Relaxed surfaces of SrAl2O4 (P21)

Miller indices refer to the conventional cell with roughly a = 5.2 Å, b = 8.8 Å, c = 8.4 Å, beta = 93.4°. A slab's termination, or an adsorbate's site, needn't be the most stable one. Unless it was free, the lattice is the bulk crystal's, which may come from another functional.

A (001) slab (16 Al, 32 O and 8 Sr atoms), relaxed in r2SCAN with the first 27 atoms held:
56
Lattice="5.1642 0 0 0 8.8085 0 0 0 30.9209" pbc="T T F"
O 3.34 5.33 11.956
O 1.824 0.926 12.094
Sr 1.012 4.393 12.28
O 4.754 1.738 13.469
Al 3.577 5.82 13.628
Al 1.298 1.352 13.711
O 4.553 7.278 13.761
O 2.12 2.824 14.249
O 4.502 4.475 14.282
O 1.97 5.951 14.29
Al 3.866 2.849 14.484
Al 0.868 7.238 14.722
O 1.607 0.013 14.792
O 4.304 2.411 16.129
Sr 1.047 4.33 16.153
Sr 3.602 8.734 16.326
O 0.345 6.815 16.35
O 3.042 4.417 17.687
Al 3.781 2.834 17.757
Al 0.783 7.253 17.995
O 0.147 0.071 18.197
O 2.679 1.547 18.189
O 2.528 7.228 18.23
O 0.096 2.874 18.718
Al 3.351 5.756 18.768
Al 1.072 1.416 18.852
O 5.059 6.142 19.01
O 4.929 2.354 7.742
O 0.868 6.897 7.829
Sr 4.287 8.748 7.935
Sr 1.161 4.442 8.151
O 3.482 4.37 9.228
Al 4.212 2.75 9.269
Al 1.306 7.229 9.479
O 3.089 1.49 9.709
O 3.047 7.204 9.814
O 0.605 8.807 9.857
Al 3.848 5.712 10.313
Al 1.508 1.397 10.429
O 0.487 2.838 10.356
O 0.449 5.955 10.395
Sr 4.087 8.807 11.78
Sr 3.634 0.047 20.158
O 2.884 5.259 20.392
O 1.264 0.854 20.518
Sr 0.492 4.481 20.762
O 4.258 1.87 21.852
Al 3.073 5.885 22.043
O 4.077 7.31 22.049
Al 0.781 1.421 22.121
O 1.615 2.904 22.452
O 1.449 6.131 22.548
Al 3.283 3.06 22.557
O 3.957 4.585 22.802
Al 0.446 7.454 22.79
O 0.962 0.16 23.273

A (001) slab (16 Al, 32 O and 8 Sr atoms), relaxed in r2SCAN with the first 28 atoms held:
56
Lattice="5.1642 0 0 0 8.8085 0 0 0 32.396" pbc="T T F"
O 0.345 6.815 12.094
Sr 3.602 8.734 12.07
O 3.042 4.417 13.431
Al 3.781 2.834 13.501
Al 0.783 7.253 13.739
O 0.147 0.071 13.941
O 2.679 1.547 13.933
O 2.528 7.228 13.974
O 0.096 2.874 14.462
Al 3.351 5.756 14.512
Al 1.072 1.416 14.595
O 5.059 6.142 14.754
Sr 3.637 8.797 15.943
O 2.825 5.33 16.129
O 1.309 0.926 16.267
Sr 0.497 4.393 16.453
O 4.239 1.738 17.642
Al 3.062 5.82 17.801
Al 0.782 1.352 17.884
O 4.037 7.278 17.934
O 1.605 2.824 18.422
O 3.986 4.475 18.455
O 1.455 5.951 18.463
Al 3.351 2.849 18.657
Al 0.352 7.238 18.895
O 1.091 0.013 18.965
O 3.788 2.411 20.302
Sr 0.531 4.33 20.326
O 3.463 5.076 7.937
Sr 0.622 4.436 8.157
O 4.719 2.332 9.211
Al 3.305 5.983 9.402
O 1.572 6.106 9.759
O 4.111 7.491 9.826
Al 3.633 3.169 10.297
Al 0.65 1.752 10.425
Al 0.571 7.358 10.427
O 1.935 2.912 10.461
O 4.093 4.808 10.527
O 1.184 0.171 10.755
O 4.476 2.365 11.798
Sr 0.939 4.562 12.016
Sr 3.194 0.158 20.38
O 4.821 6.769 20.598
O 2.95 4.576 21.641
O 0.04 0.404 21.869
O 2.198 7.316 21.935
Al 3.562 2.953 21.969
Al 3.483 6.156 21.971
Al 0.5 7.574 22.099
O 2.561 1.702 22.637
O 0.022 3.087 22.57
Al 0.828 1.579 22.994
O 4.579 6.736 23.185
Sr 3.512 0.032 24.239
O 0.67 0.672 24.459

A (011) slab (16 Al, 32 O and 8 Sr atoms), relaxed in r2SCAN with the first 25 atoms held:
56
Lattice="5.1642 0 0 -0.5155 12.1917 0 0 0 26.8878" pbc="T T F"
Al 1.298 3.54 11.098
O 1.824 7.081 11.21
O 3.044 3.684 11.286
O 2.12 9.942 11.455
Sr 4.152 6.179 11.623
O 4.754 8.618 11.642
Al 3.866 10.123 11.607
Sr 1.562 0.155 11.789
Al 1.298 8.506 12.084
O 0.41 3.439 12.6
Al 3.866 2.993 12.692
O 3.558 1.278 12.837
O 4.304 10.944 13.098
O 1.607 8.286 13.79
Al 4.296 0.183 13.982
O 4.553 6.459 14.112
O 3.34 3.803 14.155
O 0.612 0.876 14.648
Al 0.868 7.094 14.834
Sr 1.012 3.35 15.037
Al 3.577 5.313 15.024
Sr 3.602 9.284 14.958
O 2.679 11.744 15.184
O 1.97 5.866 15.411
Al 1.072 12.106 15.753
O 2.245 2.615 7.916
O 0.33 0.208 8.028
O 3.6 9.659 8.428
Al 3.981 7.974 8.639
Al 1.585 1.269 8.71
Sr 4.249 3.327 8.732
O 0.478 7.618 8.742
O 3.062 6.566 8.864
Al 3.799 11.554 8.924
Sr 1.148 10.02 8.974
O 2.749 0.002 9.259
Al 1.481 6.436 9.617
O 0.693 4.911 10.049
O 0.88 2.019 10.226
O 4.612 11.121 10.401
O 0.187 10.649 16.151
O 0.238 7.913 16.309
O 4.51 4.767 16.429
O 4.736 1.97 16.833
Al 0.794 9.345 17.174
O 2.541 9.429 17.321
O 2.244 3.401 17.413
O 1.741 0.621 17.469
Al 3.981 3.435 17.476
Sr 3.639 11.857 17.597
Al 1.019 2.232 17.873
Sr 1.088 5.684 18.02
Al 3.598 8.354 18.244
O 3.128 6.808 18.618
O -0.212 9.36 18.6
O -0.009 3.364 18.833

A (10-2) slab (32 Al, 64 O and 16 Sr atoms), relaxed in r2SCAN with the first 44 atoms held:
112
Lattice="8.8085 0 0 0 12.9361 0 0 0 28.2487" pbc="T T F"
Sr 4.478 1.617 11.675
O 4.392 12.04 11.811
Al 2.989 5.261 11.875
O 7.883 7.59 11.896
O 4.333 4.133 11.981
O 2.667 9.649 12.122
Al 5.975 11.434 12.24
O 1.53 4.434 12.409
O 5.934 9.686 12.475
Al 1.57 2.686 12.644
O 7.071 4.471 12.762
O 8.737 9.987 12.903
O 3.479 6.53 12.988
Al 7.393 8.859 13.009
O 8.796 2.08 13.072
Sr 0.074 12.503 13.209
Al 1.555 9.637 13.471
O 2.857 2.131 13.69
Al 7.457 3.018 13.691
Sr 0.011 6.036 13.659
O 5.985 2.044 13.819
O 6.397 12.099 13.815
O 1.581 8.159 14.43
O 1.993 11.04 14.433
Sr 4.416 4.167 14.59
Al 3.053 7.185 14.558
O 7.261 8.071 14.559
Al 5.959 0.566 14.778
Sr 4.478 10.636 15.04
Al 2.989 1.344 15.239
O 4.392 8.123 15.176
O 4.333 0.216 15.346
O 7.883 3.673 15.261
O 2.667 5.731 15.487
Al 5.975 7.517 15.605
O 1.53 0.517 15.774
O 5.934 5.769 15.84
Al 1.57 11.704 16.009
O 7.071 0.554 16.127
O 8.737 6.069 16.268
O 3.479 2.613 16.353
Al 7.393 4.942 16.374
O 8.796 11.099 16.437
Sr 0.074 8.585 16.574
O 4.414 9.848 7.452
O 6.217 3.725 7.794
Sr 4.365 12.436 7.761
O 3.041 7.315 8.075
Sr 4.14 5.149 8.348
O 1.819 3.828 8.414
Al 3.163 9.038 8.394
O 2.587 0.809 8.689
O 6.548 11.262 8.667
Sr 8.351 4.236 8.849
Al 5.617 9.827 8.809
O 5.807 0.857 9.047
Al 5.795 2.617 9.026
O 8.665 0.322 9.222
Al 2.548 2.525 9.217
O 1.609 8.973 9.219
Al 1.697 7.141 9.309
O 0.011 6.616 9.371
O 4.164 2.969 9.519
O 6.555 8.554 9.543
Al 7.084 12.71 9.541
O 4.077 9.984 9.848
Al 1.401 0.387 9.925
Al 7.374 7.129 10.252
Sr 8.687 10.133 10.306
O 6.095 5.913 10.388
O 2.736 6.241 10.432
O 6.644 3.075 10.495
O 1.731 11.857 10.801
O 1.885 1.904 10.922
Al 3.199 10.951 11.141
O 7.217 12.071 11.199
Al 6.016 4.448 11.392
Sr 4.477 7.983 11.395
Sr 0.073 2.22 16.853
Al 1.611 5.755 16.857
O 2.813 11.068 17.049
Al 7.603 12.188 17.108
O 6.289 8.299 17.327
O 6.136 11.282 17.447
O 7.14 3.962 17.817
O 2.24 7.128 17.754
Sr 4.283 0.07 17.943
O 1.691 4.289 17.861
Al 2.97 3.074 17.997
Al 5.805 9.816 18.324
O 8.481 0.219 18.4
O 2.151 1.649 18.706
O 8.569 7.233 18.73
Al 2.68 10.428 18.708
Al 6.101 3.062 18.94
O 4.416 3.587 18.877
O 6.013 1.23 19.03
Al 6.953 7.678 19.031
O 4.261 9.881 19.026
Al 1.391 7.586 19.223
O 1.402 9.345 19.202
Al 1.213 0.376 19.44
Sr 3.946 5.967 19.4
O 6.991 9.394 19.56
O 2.144 11.877 19.581
O 6.223 6.374 19.835
Al 7.567 1.165 19.854
Sr 8.545 5.054 19.9
O 7.445 2.887 20.174
O 1.813 6.478 20.455
Sr 8.769 10.703 20.488
O 0.01 0.354 20.797
